Relaxed point defects in HgCdTeS (R3m)

Each is one defect in a periodic cell, named by the atoms that it adds and removes. Nearby atoms may have rearranged, and its site needn't be the most stable one. Unless it was free, the lattice is the bulk crystal's, which may come from another functional.

Na in place of one Cd atom (Cd11Hg12NaS12Te12, charge +1), loosely relaxed in r2SCAN+rVV10:
48
Lattice="-8.7535 2.5269 -7.1701 -2.1884 -8.8442 -7.1701 -10.9419 1.2635 7.1701" pbc="T T T"
S -10.907 -6.234 -11.95
Cd -10.906 -3.793 -11.088
Te -4.375 -7.598 -8.324
Te -11.1 -3.988 -8.253
Te -6.475 -3.768 -8.32
Te -15.527 -3.601 -8.324
Te -8.856 -0.191 -7.986
Hg -17.768 -5.025 -7.365
Hg -8.702 -4.963 -7.259
Hg -13.568 -4.997 -7.088
Hg -4.489 -5.177 -7.015
Hg -11.14 -1.571 -6.979
Hg -15.058 -1.18 -6.919
Na -11.021 -6.266 -5.374
S -17.628 -4.942 -4.784
S -8.665 -5.007 -4.721
S -13.307 -4.94 -4.596
S -6.545 -1.204 -4.551
S -4.294 -4.987 -4.522
S -10.934 -1.212 -4.467
S -15.317 -1.088 -4.451
S -13.117 2.618 -4.521
S -19.653 -1.176 -4.45
Cd -8.717 -2.555 -4.137
Cd -15.466 -6.188 -4.014
Cd -6.54 -6.191 -3.998
Cd -17.454 -2.508 -3.968
Cd -4.371 -2.453 -3.968
Cd -6.601 1.337 -3.98
Cd -10.895 1.368 -3.996
Cd -13.143 -2.481 -3.945
Cd -15.252 1.405 -3.645
Te -10.97 -6.765 -2.09
Te -8.647 -2.945 -1.215
Te -13.147 -2.777 -1.099
Te -4.275 -2.509 -1.105
Te -6.476 1.246 -1.116
Te -10.975 1.302 -1.087
Hg -8.751 -0.259 -0.892
Te -15.065 1.17 -0.867
Hg -17.394 0.035 0.014
Hg -4.303 -0.034 0.124
Hg -12.869 -0.338 0.167
Hg -10.888 -3.456 0.256
S -13.076 0.053 2.673
S -8.784 0.292 3.343
Cd -11.008 -1.2 3.596
Hg -10.812 1.238 6.92

Na in place of one Cd atom (Cd22Hg23NaS23Te23, charge -1), relaxed in r2SCAN+rVV10:
92
Lattice="0 2.5269 14.3403 13.1303 -2.5269 7.1701 10.9419 11.3712 0" pbc="T T T"
S 4.345 -0.019 2.535
S 6.549 3.798 2.544
S 8.752 7.576 2.562
S 10.938 11.343 2.559
Cd 4.383 2.495 3.165
Cd 8.745 2.559 3.184
Cd 6.564 6.313 3.199
Cd 10.931 6.29 3.171
Cd 13.119 10.095 3.233
Te 4.411 2.547 5.983
Te 8.795 2.515 6.017
Te 13.15 2.538 6.022
Te 6.602 6.332 6.03
Te 10.965 6.301 5.99
Te 15.338 6.339 6.035
Te 17.519 10.083 6.034
Te 10.998 -1.268 6.059
Te 8.823 10.14 6.068
Te 13.116 10.137 6.058
Hg 6.582 1.26 7.118
Hg 19.74 8.818 7.133
Hg 15.31 1.236 7.183
Hg 2.269 1.303 7.236
Hg 10.984 1.253 7.176
Hg 8.784 5.041 7.159
Hg 4.41 5.06 7.156
Hg 13.154 5.065 7.165
Hg 17.508 5.054 7.197
Hg 10.973 8.781 7.225
Hg 15.297 8.87 7.183
S 6.622 1.235 9.681
S 10.974 1.227 9.729
S 15.318 1.227 9.736
S 2.36 1.353 9.738
S 8.747 4.976 9.713
S 13.16 4.968 9.718
S 17.5 5.037 9.748
S 4.413 5.093 9.713
S 10.958 8.611 9.725
S 15.327 8.821 9.735
S 19.711 8.808 9.709
Na 10.924 11.348 9.902
Cd 8.787 -0.041 10.329
Cd 13.146 -0.04 10.396
Cd 6.552 3.742 10.362
Cd 15.34 3.736 10.399
Cd 2.24 3.823 10.38
Cd 10.951 3.752 10.379
Cd 8.756 7.498 10.374
Cd 13.152 7.485 10.383
Cd 17.514 7.574 10.374
Cd 21.887 7.564 10.409
Cd 15.377 11.377 10.371
Te 10.945 11.374 12.998
Te 13.146 -0.059 13.225
Te 8.735 -0.002 13.156
Te 2.153 3.777 13.223
Te 6.549 3.794 13.199
Te 10.962 3.768 13.211
Te 15.321 3.779 13.226
Te 8.754 7.616 13.22
Te 13.188 7.619 13.226
Te 17.553 7.557 13.208
Te 15.311 11.321 13.21
Hg 4.352 2.487 14.3
Hg 8.743 2.516 14.317
Hg 6.579 6.333 14.323
Hg 10.972 6.332 14.27
Hg 15.348 6.317 14.349
Hg 17.511 10.089 14.347
Hg 13 10.195 14.341
Hg 13.145 2.464 14.353
Hg 19.772 6.334 14.355
Hg 8.894 10.19 14.358
Hg 21.832 10.155 14.407
Hg 10.953 13.734 14.357
S 13.123 2.516 16.908
S 8.692 2.569 16.877
S 10.942 6.308 16.853
S 15.312 6.309 16.906
S 19.71 6.323 16.909
S 13.098 10.111 16.889
S 17.43 10.107 16.897
S 21.697 10.215 16.907
Cd 6.531 1.264 17.542
Cd 13.117 5.038 17.526
Cd 15.262 8.83 17.542
Cd 10.869 1.311 17.557
Cd 17.526 5.081 17.551
Cd 19.627 8.876 17.557
Te 17.492 5.056 20.389
Te 19.714 8.796 20.4

One S vacancy (Cd12Hg12S11Te12, charge +2), relaxed in r2SCAN+rVV10:
47
Lattice="-8.7535 2.5269 -7.1701 -2.1884 -8.8442 -7.1701 -10.9419 1.2635 7.1701" pbc="T T T"
Cd -10.88 -3.028 -10.855
Te -4.587 -7.428 -8.297
Te -10.973 -3.968 -8.277
Te -15.42 -3.677 -8.29
Te -6.469 -3.725 -8.307
Te -8.737 -0.251 -8.292
Hg -17.581 -5.111 -7.232
Hg -13.363 -5.025 -7.186
Hg -8.599 -4.951 -7.178
Hg -11.034 -1.444 -7.162
Hg -15.161 -1.169 -7.113
S -13.082 -5.099 -4.655
S -17.394 -5.012 -4.683
S -19.607 -1.179 -4.684
S -8.699 -5.018 -4.646
S -4.398 -5.005 -4.608
S -10.998 -1.403 -4.62
S -15.308 -1.255 -4.594
S -6.536 -1.297 -4.608
S -13.282 2.554 -4.619
Cd -15.246 -6.282 -3.966
Cd -10.855 -6.265 -4.011
Cd -13.204 -2.644 -3.972
Cd -4.372 -2.518 -3.978
Cd -15.458 1.262 -3.97
Cd -6.573 -6.302 -3.915
Cd -17.487 -2.51 -3.948
Cd -8.747 -2.533 -3.921
Cd -11.682 0.841 -3.746
Cd -5.877 0.945 -3.68
Te -10.982 -6.341 -1.169
Te -13.084 -2.387 -1.152
Te -15.172 1.24 -1.151
Te -10.843 1.313 -1.164
Te -8.714 -2.678 -1.126
Te -4.269 -2.46 -1.142
Te -6.729 1.338 -1.098
Hg -11.038 -3.824 -0.062
Hg -15.178 -3.675 0.028
Hg -8.825 -0.221 -0.014
Hg -4.569 0.021 0.008
Hg -17.341 0.085 0.027
Hg -12.965 0.094 0.126
S -8.77 0.068 2.517
S -13.102 0.018 2.637
Cd -10.875 -1.213 3.209
Hg -11.153 1.142 6.276

One S vacancy (Cd12Hg12S11Te12), loosely relaxed in r2SCAN+rVV10:
47
Lattice="-8.7535 2.5269 -7.1701 -2.1884 -8.8442 -7.1701 -10.9419 1.2635 7.1701" pbc="T T T"
Hg -10.753 -5.979 -12.714
Cd -10.924 -3.478 -11.169
Te -15.408 -3.829 -8.376
Te -10.986 -3.764 -8.364
Te -6.621 -3.825 -8.338
Te -3.976 -7.819 -8.149
Te -8.758 0.541 -8.07
Hg -10.785 -1.15 -7.461
Hg -17.67 -5.111 -7.342
Hg -8.837 -5.072 -7.22
Hg -13.235 -4.936 -7.134
S -4.405 -5.051 -4.785
S -10.988 -1.341 -4.783
S -6.554 -1.322 -4.801
S -17.364 -5.064 -4.692
S -8.733 -5.039 -4.659
S -15.342 -1.283 -4.663
S -19.644 -1.12 -4.658
S -13.078 -5.073 -4.611
Cd -6.53 -6.333 -4.041
Cd -13.154 -2.563 -3.982
Cd -4.408 -2.578 -4.04
Cd -17.545 -2.532 -3.998
Cd -8.752 -2.487 -4.035
Cd -15.37 1.253 -3.991
Cd -6.06 0.973 -3.893
Cd -15.24 -6.32 -3.809
Cd -10.863 -6.273 -3.842
Cd -11.529 0.922 -3.834
Te -8.811 -2.581 -1.202
Te -4.428 -2.556 -1.2
Te -15.244 1.159 -1.15
Te -6.6 1.227 -1.162
Te -10.793 1.368 -1.177
Te -13.168 -2.406 -1.144
Te -11.198 -6.443 -1.028
Hg -15.365 -3.953 -0.286
Hg -17.705 0.045 -0.323
Hg -4.228 0.076 -0.269
Hg -11.045 -3.875 -0.134
Hg -6.614 -3.835 -0.048
Hg -8.764 -0.152 0.05
Hg -12.956 0.107 0.087
S -4.471 -0.005 2.394
S -13.119 0.006 2.612
S -8.76 0.047 2.576
Cd -10.923 -1.191 3.424

One S vacancy (Cd12Hg12S11Te12, charge +2), loosely relaxed in HSE06:
47
Lattice="-8.7535 2.5269 -7.1701 -2.1884 -8.8442 -7.1701 -10.9419 1.2635 7.1701" pbc="T T T"
Cd -10.877 -3.054 -10.854
Te -4.569 -7.434 -8.298
Te -10.963 -3.949 -8.276
Te -15.426 -3.679 -8.288
Te -6.473 -3.723 -8.305
Te -8.734 -0.241 -8.295
Hg -17.592 -5.102 -7.234
Hg -13.355 -5.025 -7.195
Hg -8.606 -4.959 -7.183
Hg -11.026 -1.439 -7.174
Hg -15.167 -1.173 -7.121
S -13.091 -5.092 -4.662
S -17.401 -5.021 -4.681
S -19.615 -1.184 -4.682
S -8.701 -5.019 -4.65
S -4.38 -4.999 -4.619
S -10.996 -1.394 -4.633
S -15.307 -1.253 -4.604
S -6.522 -1.285 -4.617
S -13.272 2.55 -4.632
Cd -10.86 -6.269 -3.999
Cd -13.201 -2.639 -3.958
Cd -4.369 -2.518 -3.963
Cd -15.452 1.263 -3.956
Cd -15.248 -6.28 -3.949
Cd -6.564 -6.302 -3.915
Cd -17.489 -2.514 -3.944
Cd -8.742 -2.525 -3.917
Cd -11.66 0.852 -3.756
Cd -5.898 0.959 -3.678
Te -11.004 -6.349 -1.165
Te -10.852 1.307 -1.159
Te -8.713 -2.676 -1.12
Te -4.279 -2.461 -1.133
Te -13.087 -2.401 -1.138
Te -15.182 1.246 -1.135
Te -6.715 1.332 -1.102
Hg -11.035 -3.836 -0.064
Hg -15.186 -3.679 0.017
Hg -8.823 -0.215 -0.024
Hg -4.562 0.029 -0.004
Hg -17.347 0.081 0.017
Hg -12.97 0.091 0.118
S -8.768 0.056 2.508
S -13.097 0.022 2.622
Cd -10.875 -1.217 3.223
Hg -11.165 1.14 6.324

One S vacancy (Cd12Hg12S11Te12), loosely relaxed in HSE06:
47
Lattice="-8.7535 2.5269 -7.1701 -2.1884 -8.8442 -7.1701 -10.9419 1.2635 7.1701" pbc="T T T"
Hg -10.764 -5.991 -12.743
Cd -10.925 -3.468 -11.153
Te -15.396 -3.823 -8.363
Te -10.992 -3.759 -8.354
Te -6.608 -3.82 -8.345
Te -3.966 -7.808 -8.162
Te -8.745 0.542 -8.092
Hg -10.805 -1.146 -7.458
Hg -17.671 -5.112 -7.35
Hg -8.832 -5.078 -7.228
Hg -13.238 -4.948 -7.14
S -4.405 -5.048 -4.778
S -10.987 -1.335 -4.77
S -6.55 -1.321 -4.783
S -17.368 -5.068 -4.694
S -8.739 -5.043 -4.668
S -15.339 -1.28 -4.673
S -19.645 -1.126 -4.66
S -13.079 -5.063 -4.621
Cd -6.532 -6.334 -4.029
Cd -13.153 -2.559 -3.969
Cd -4.401 -2.575 -4.039
Cd -17.542 -2.534 -3.999
Cd -8.753 -2.488 -4.02
Cd -15.365 1.252 -3.978
Cd -6.05 0.967 -3.873
Cd -15.235 -6.319 -3.81
Cd -10.871 -6.275 -3.833
Cd -11.534 0.922 -3.82
Te -8.802 -2.573 -1.187
Te -4.43 -2.551 -1.213
Te -15.248 1.162 -1.154
Te -6.596 1.214 -1.158
Te -10.821 1.351 -1.163
Te -13.169 -2.414 -1.144
Te -11.233 -6.457 -1.028
Hg -15.353 -3.938 -0.279
Hg -17.682 0.043 -0.313
Hg -4.238 0.064 -0.271
Hg -11.047 -3.872 -0.139
Hg -6.607 -3.827 -0.054
Hg -8.773 -0.147 0.045
Hg -12.969 0.098 0.073
S -4.468 -0.007 2.398
S -13.114 0.014 2.593
S -8.749 0.046 2.564
Cd -10.922 -1.183 3.411

Cd in place of one Hg atom (Cd13Hg11S12Te12, charge +2), loosely relaxed in r2SCAN+rVV10:
48
Lattice="-8.7535 2.5269 -7.1701 -2.1884 -8.8442 -7.1701 -10.9419 1.2635 7.1701" pbc="T T T"
S -11.674 -5.922 -12.421
Cd -11.033 -3.627 -11.18
Te -6.467 -3.915 -8.367
Te -10.945 -3.837 -8.371
Te -8.796 -7.421 -8.325
Te -8.831 -0.303 -8.325
Te -15.18 -3.722 -8.23
Te -4.093 -7.838 -7.368
Hg -17.411 -4.997 -7.28
Hg -13.076 -5.162 -7.173
Hg -8.725 -4.847 -7.113
Hg -11.211 -1.387 -7.135
Hg -4.385 -5.053 -7.039
S -6.599 -1.33 -4.685
S -17.327 -5.078 -4.637
S -13.032 -5.031 -4.594
S -8.77 -5.001 -4.61
S -19.681 -1.305 -4.566
S -15.328 -1.253 -4.631
S -10.998 -1.229 -4.617
Cd -15.142 -6.355 -4.455
S -4.47 -4.933 -4.498
S -13.38 2.59 -4.443
Cd -10.885 -6.369 -4.005
Cd -17.472 -2.54 -4.02
Cd -13.168 -2.498 -3.982
Cd -8.837 -2.489 -3.965
Cd -4.375 -2.458 -3.965
Cd -11.226 1.275 -4.004
Cd -6.636 -6.252 -3.872
Cd -15.495 1.206 -3.883
Cd -5.962 0.914 -3.794
Te -10.808 -6.158 -1.17
Te -13.154 -2.636 -1.151
Te -8.717 -2.586 -1.153
Te -10.862 1.216 -1.203
Te -4.345 -2.304 -1.132
Te -15.285 1.27 -1.064
Cd -19.021 3.336 -0.202
Hg -17.435 -0.121 -0.093
Hg -13.06 -0.101 -0.127
Hg -6.454 -3.696 -0.016
Hg -8.694 -0.098 -0.05
Hg -10.936 -3.635 0.11
Hg -4.622 0.117 0.206
S -13.094 -0.008 2.512
S -8.806 -0.003 2.503
Cd -10.93 -1.283 3.203

Cd in place of one Hg atom (Cd24Hg22S23Te23), relaxed in r2SCAN+rVV10:
92
Lattice="0 2.5269 14.3403 13.1303 -2.5269 7.1701 10.9419 11.3712 0" pbc="T T T"
Cd 0.024 0.001 0.04
S 8.747 7.578 2.547
S 4.377 -0.002 2.568
S 6.561 3.788 2.553
S 10.943 11.369 2.559
Cd 4.372 2.528 3.207
Cd 8.748 2.522 3.2
Cd 6.559 6.315 3.199
Cd 10.934 6.315 3.194
Cd 13.128 10.1 3.214
Te 10.962 -1.299 6.035
Te 4.373 2.53 6.04
Te 8.756 2.516 6.032
Te 13.121 2.524 6.03
Te 6.567 6.314 6.032
Te 10.936 6.314 6.028
Te 15.305 6.315 6.028
Te 8.751 10.106 6.03
Te 13.128 10.106 6.045
Te 17.509 10.106 6.043
Hg 10.934 1.224 7.152
Hg 2.185 1.262 7.177
Hg 6.562 1.263 7.173
Hg 15.302 1.252 7.165
Hg 8.751 5.042 7.165
Hg 13.12 5.045 7.169
Hg 17.485 5.043 7.171
Hg 4.373 5.056 7.173
Hg 10.934 8.835 7.171
Hg 15.315 8.836 7.176
Hg 19.692 8.836 7.17
S 2.185 1.258 9.729
S 6.561 1.258 9.726
S 10.939 1.255 9.715
S 15.315 1.263 9.723
S 8.749 5.047 9.719
S 4.371 5.051 9.727
S 13.124 5.051 9.723
S 17.501 5.052 9.724
S 10.936 8.842 9.725
S 15.314 8.843 9.73
S 19.692 8.84 9.725
Cd 8.751 -0.005 10.369
Cd 13.127 0.006 10.381
Cd 2.184 3.785 10.375
Cd 6.559 3.784 10.368
Cd 10.936 3.78 10.363
Cd 15.311 3.789 10.373
Cd 8.746 7.575 10.364
Cd 13.123 7.577 10.372
Cd 17.502 7.578 10.373
Cd 21.878 7.574 10.371
Cd 10.934 11.368 10.37
Cd 15.315 11.368 10.381
Te 8.746 -0.002 13.201
Te 13.128 0 13.209
Te 2.187 3.775 13.206
Te 6.573 3.785 13.206
Te 10.948 3.788 13.199
Te 15.317 3.795 13.207
Te 8.751 7.581 13.199
Te 13.125 7.594 13.202
Te 17.504 7.583 13.204
Te 10.919 11.398 13.2
Te 15.307 11.376 13.211
Hg 8.763 2.519 14.346
Hg 13.13 2.526 14.347
Hg 6.555 6.318 14.34
Hg 10.942 6.316 14.336
Hg 15.306 6.325 14.337
Hg 19.689 6.314 14.335
Hg 8.735 10.102 14.33
Hg 13.097 10.126 14.323
Hg 17.493 10.109 14.337
Hg 21.875 10.105 14.336
Hg 4.395 2.531 14.359
S 8.756 2.521 16.899
S 13.128 2.523 16.9
S 10.936 6.314 16.89
S 15.312 6.317 16.891
S 19.689 6.312 16.889
S 13.12 10.108 16.885
S 17.499 10.106 16.891
S 21.875 10.102 16.889
Cd 6.567 1.257 17.548
Cd 10.94 1.255 17.549
Cd 13.124 5.052 17.538
Cd 17.498 5.051 17.54
Cd 15.306 8.844 17.534
Cd 19.685 8.839 17.532
Te 17.495 5.048 20.373
Te 19.672 8.836 20.368

Cd in place of one Hg atom (Cd13Hg11S12Te12, charge +2), loosely relaxed in HSE06:
48
Lattice="-8.7535 2.5269 -7.1701 -2.1884 -8.8442 -7.1701 -10.9419 1.2635 7.1701" pbc="T T T"
S -11.705 -5.906 -12.415
Cd -11.037 -3.618 -11.176
Te -10.944 -3.827 -8.354
Te -8.771 -7.436 -8.3
Te -6.46 -3.91 -8.338
Te -8.819 -0.284 -8.326
Te -15.186 -3.729 -8.238
Te -4.105 -7.828 -7.317
Hg -17.409 -5.005 -7.296
Hg -13.09 -5.167 -7.193
Hg -11.192 -1.359 -7.156
Hg -8.719 -4.857 -7.119
Hg -4.379 -5.09 -7.042
S -17.34 -5.089 -4.657
S -6.574 -1.323 -4.687
S -13.047 -5.05 -4.626
S -8.771 -5.001 -4.621
S -19.684 -1.295 -4.584
S -15.329 -1.248 -4.633
S -11.011 -1.237 -4.634
Cd -15.16 -6.366 -4.483
S -4.464 -4.938 -4.52
S -13.356 2.601 -4.472
Cd -10.887 -6.371 -3.988
Cd -17.471 -2.544 -4.003
Cd -13.174 -2.509 -3.96
Cd -8.828 -2.479 -3.958
Cd -4.371 -2.467 -3.95
Cd -11.233 1.271 -3.999
Cd -6.63 -6.247 -3.866
Cd -15.471 1.221 -3.873
Cd -5.908 0.88 -3.747
Te -10.817 -6.183 -1.162
Te -10.881 1.212 -1.196
Te -13.158 -2.629 -1.123
Te -8.718 -2.579 -1.143
Te -4.351 -2.308 -1.124
Te -15.292 1.272 -1.074
Cd -19.084 3.366 -0.222
Hg -17.439 -0.109 -0.101
Hg -13.082 -0.083 -0.132
Hg -8.698 -0.082 -0.055
Hg -6.458 -3.705 -0.021
Hg -10.936 -3.657 0.092
Hg -4.584 0.126 0.197
S -13.095 -0.014 2.495
S -8.793 -0.005 2.5
Cd -10.927 -1.269 3.22

One interstitial Cd atom (Cd13Hg12S12Te12, charge +2), relaxed in r2SCAN+rVV10:
49
Lattice="-8.7535 2.5269 -7.1701 -2.1884 -8.8442 -7.1701 -10.9419 1.2635 7.1701" pbc="T T T"
S -10.943 -6.303 -11.686
Cd -10.965 -3.787 -11.096
Te -4.361 -7.568 -8.292
Te -10.906 -3.7 -8.257
Te -8.761 0.035 -8.305
Te -15.261 -3.873 -8.235
Te -6.675 -3.914 -8.176
Hg -4.293 -5.114 -7.078
Hg -13.017 -5.039 -7.072
Hg -6.694 -1.283 -7.096
Hg -10.909 -1.211 -7.065
Hg -17.543 -4.715 -6.982
Hg -8.873 2.469 -7.022
Hg -9.078 -5.214 -6.913
S -15.326 -1.251 -4.566
S -6.553 -1.26 -4.562
S -13.112 2.561 -4.556
S -17.504 -5.065 -4.505
S -13.106 -5.058 -4.543
S -8.727 -5.024 -4.455
S -4.366 -5.018 -4.547
S -19.715 -1.228 -4.496
S -10.917 -1.232 -4.542
Cd -15.293 -6.333 -3.957
Cd -13.056 -2.554 -3.987
Cd -15.325 1.377 -3.99
Cd -10.923 -6.294 -3.893
Cd -6.529 -6.306 -3.912
Cd -17.589 -2.558 -3.907
Cd -8.745 -2.483 -3.895
Cd -4.367 -2.5 -3.901
Cd -10.95 1.284 -3.92
Cd -6.586 1.253 -3.943
Cd -15.317 -1.25 -1.929
Te -11.046 -6.357 -1.067
Te -12.939 -2.563 -1.055
Te -8.789 -2.44 -1.052
Te -4.292 -2.437 -1.069
Te -10.932 1.317 -1.101
Te -6.541 1.284 -1.099
Te -15.389 1.466 -1.064
Hg -6.533 -3.786 -0.308
Hg -13.128 0.112 0.003
Hg -8.758 0.09 0.073
Hg -4.371 0.082 0.084
Hg -10.681 -3.971 0.197
S -13.152 0.016 2.55
S -8.769 0.051 2.608
Cd -10.969 -1.199 3.197

One interstitial Cd atom (Cd13Hg12S12Te12), relaxed in r2SCAN+rVV10:
49
Lattice="-8.7535 2.5269 -7.1701 -2.1884 -8.8442 -7.1701 -10.9419 1.2635 7.1701" pbc="T T T"
S -10.957 -6.324 -11.738
Cd -10.999 -3.823 -11.094
Te -4.253 -7.778 -8.366
Te -8.848 0.205 -8.36
Te -15.3 -3.9 -8.274
Te -6.551 -3.781 -8.327
Te -10.799 -3.734 -8.267
Hg -4.477 -5.387 -7.162
Hg -10.961 -1.196 -7.204
Hg -6.888 -1.182 -7.152
Hg -17.476 -5.139 -7.064
Hg -13.014 -4.919 -7.136
Hg -8.694 -5.013 -6.992
Hg -21.623 -4.9 -7.042
S -15.41 -1.316 -4.689
S -11.066 -1.256 -4.652
S -4.46 -5.297 -4.578
S -13.091 -5.019 -4.602
S -6.824 -1.208 -4.569
S -13.185 2.421 -4.642
S -17.528 -5.098 -4.54
S -8.757 -5.053 -4.489
S -19.746 -1.257 -4.535
Cd -15.265 -6.299 -4.045
Cd -10.956 -6.326 -3.958
Cd -17.572 -2.563 -4.006
Cd -4.462 -2.567 -3.967
Cd -13.23 -2.509 -4.012
Cd -15.352 1.168 -4.007
Cd -10.983 1.239 -4.044
Cd -6.619 -6.474 -3.936
Cd -8.925 -2.491 -3.932
Cd -6.623 1.237 -3.92
Te -4.448 -2.573 -1.178
Te -13.155 -2.522 -1.173
Te -15.318 1.233 -1.17
Te -10.672 1.411 -1.225
Te -10.778 -6.218 -1.114
Te -8.831 -2.458 -1.1
Te -6.433 1.364 -1.094
Hg -6.686 -3.87 -0.109
Hg -12.779 0.193 -0.125
Hg -4.332 -0.063 -0.022
Hg -8.56 0.032 0.039
Hg -10.99 -3.713 0.112
Cd -15.249 -1.233 0.514
S -12.974 0.093 2.467
S -8.704 0.016 2.572
Cd -10.904 -1.222 3.13

One interstitial Cd atom (Cd13Hg12S12Te12, charge +1, atomic moments summing to 0.6 μB), relaxed in r2SCAN+rVV10:
49
Lattice="-8.7535 2.5269 -7.1701 -2.1884 -8.8442 -7.1701 -10.9419 1.2635 7.1701" pbc="T T T"
S -10.958 -6.326 -11.703
Cd -10.985 -3.802 -11.103
Te -4.242 -7.843 -8.357
Te -8.9 0.248 -8.355
Te -15.272 -3.901 -8.294
Te -6.601 -3.81 -8.294
Te -10.83 -3.719 -8.274
Hg -4.478 -5.428 -7.237
Hg -10.978 -1.194 -7.172
Hg -6.927 -1.163 -7.232
Hg -13.014 -4.932 -7.098
Hg -17.449 -5.074 -7.041
Hg -8.793 -5.068 -6.996
Hg -21.588 -4.879 -6.994
S -15.363 -1.289 -4.67
S -13.13 -5.062 -4.575
S -4.413 -5.149 -4.639
S -11.007 -1.271 -4.624
S -6.673 -1.244 -4.634
S -13.167 2.478 -4.62
S -17.521 -5.074 -4.526
S -8.757 -5.055 -4.494
S -19.72 -1.265 -4.523
Cd -15.316 -6.356 -4.033
Cd -6.578 -6.39 -3.959
Cd -10.966 -6.332 -3.95
Cd -17.512 -2.53 -3.983
Cd -13.196 -2.527 -4.016
Cd -8.831 -2.501 -3.956
Cd -15.346 1.207 -4.01
Cd -10.997 1.231 -4.03
Cd -4.433 -2.552 -3.923
Cd -6.598 1.235 -3.93
Te -13.125 -2.572 -1.158
Te -15.342 1.284 -1.153
Te -10.669 1.412 -1.207
Te -10.773 -6.215 -1.112
Te -4.477 -2.589 -1.134
Te -8.817 -2.425 -1.12
Te -6.437 1.335 -1.102
Hg -12.801 0.179 -0.195
Hg -6.739 -3.896 -0.088
Hg -4.344 -0.078 0.004
Hg -10.919 -3.72 0.133
Hg -8.57 0.043 0.08
Cd -15.285 -1.251 0.346
S -13.134 -0.002 2.429
S -8.758 0.002 2.6
Cd -10.976 -1.242 3.138

One interstitial Cd atom (Cd13Hg12S12Te12, charge +2), relaxed in HSE06:
49
Lattice="-8.7535 2.5269 -7.1701 -2.1884 -8.8442 -7.1701 -10.9419 1.2635 7.1701" pbc="T T T"
S -10.944 -6.302 -11.7
Cd -10.962 -3.789 -11.08
Te -4.365 -7.57 -8.275
Te -8.762 0.034 -8.288
Te -15.263 -3.868 -8.228
Te -6.655 -3.891 -8.175
Te -10.908 -3.71 -8.243
Hg -4.299 -5.117 -7.081
Hg -13.028 -5.039 -7.084
Hg -6.692 -1.273 -7.094
Hg -10.918 -1.216 -7.08
Hg -17.541 -4.744 -7
Hg -8.869 2.473 -7.034
Hg -9.052 -5.203 -6.932
S -13.101 -5.056 -4.556
S -4.363 -5.022 -4.555
S -6.554 -1.256 -4.567
S -10.916 -1.23 -4.558
S -13.111 2.563 -4.569
S -17.504 -5.062 -4.523
S -8.732 -5.027 -4.475
S -15.324 -1.251 -4.549
S -19.712 -1.232 -4.513
Cd -13.047 -2.557 -3.978
Cd -15.323 1.382 -3.984
Cd -15.291 -6.326 -3.94
Cd -10.924 -6.295 -3.873
Cd -6.533 -6.306 -3.901
Cd -17.595 -2.563 -3.891
Cd -8.747 -2.484 -3.887
Cd -4.363 -2.5 -3.9
Cd -10.951 1.284 -3.907
Cd -6.585 1.257 -3.929
Cd -15.318 -1.249 -1.933
Te -11.04 -6.356 -1.054
Te -12.967 -2.556 -1.057
Te -8.792 -2.443 -1.05
Te -4.297 -2.439 -1.07
Te -10.929 1.316 -1.091
Te -6.544 1.285 -1.087
Te -15.385 1.441 -1.067
Hg -6.537 -3.78 -0.32
Hg -13.121 0.11 0.013
Hg -8.759 0.083 0.063
Hg -4.376 0.075 0.075
Hg -10.707 -3.957 0.179
S -13.141 0.022 2.552
S -8.764 0.053 2.597
Cd -10.96 -1.202 3.214

One interstitial Cd atom (Cd13Hg12S12Te12, charge +1, atomic moments summing to 0.6 μB), relaxed in HSE06:
49
Lattice="-8.7535 2.5269 -7.1701 -2.1884 -8.8442 -7.1701 -10.9419 1.2635 7.1701" pbc="T T T"
S -10.951 -6.306 -11.698
Cd -10.972 -3.792 -11.089
Te -4.361 -7.568 -8.273
Te -8.758 0.038 -8.286
Te -6.642 -3.876 -8.172
Te -15.262 -3.849 -8.23
Te -10.909 -3.707 -8.244
Hg -4.299 -5.113 -7.076
Hg -13.027 -5.034 -7.078
Hg -6.673 -1.254 -7.094
Hg -10.911 -1.209 -7.079
Hg -17.525 -4.742 -6.994
Hg -8.845 2.488 -7.038
Hg -9.032 -5.19 -6.947
S -13.115 -5.064 -4.55
S -15.329 -1.254 -4.552
S -6.561 -1.261 -4.562
S -10.92 -1.232 -4.553
S -13.118 2.56 -4.563
S -17.515 -5.07 -4.515
S -8.739 -5.029 -4.476
S -4.373 -5.025 -4.548
S -19.724 -1.238 -4.509
Cd -13.051 -2.561 -3.99
Cd -15.332 1.379 -3.999
Cd -15.303 -6.333 -3.943
Cd -10.93 -6.296 -3.892
Cd -6.541 -6.307 -3.91
Cd -17.597 -2.564 -3.905
Cd -8.751 -2.489 -3.899
Cd -4.374 -2.505 -3.9
Cd -10.955 1.282 -3.916
Cd -6.595 1.252 -3.936
Cd -15.311 -1.246 -1.942
Te -11.019 -6.348 -1.059
Te -12.971 -2.552 -1.057
Te -8.779 -2.447 -1.055
Te -4.307 -2.447 -1.065
Te -10.926 1.317 -1.091
Te -6.538 1.284 -1.087
Te -15.37 1.434 -1.067
Hg -6.537 -3.777 -0.269
Hg -13.107 0.106 0.024
Hg -8.75 0.083 0.067
Hg -4.366 0.071 0.078
Hg -10.695 -3.95 0.183
S -13.154 0.014 2.562
S -8.78 0.047 2.601
Cd -10.972 -1.211 3.211
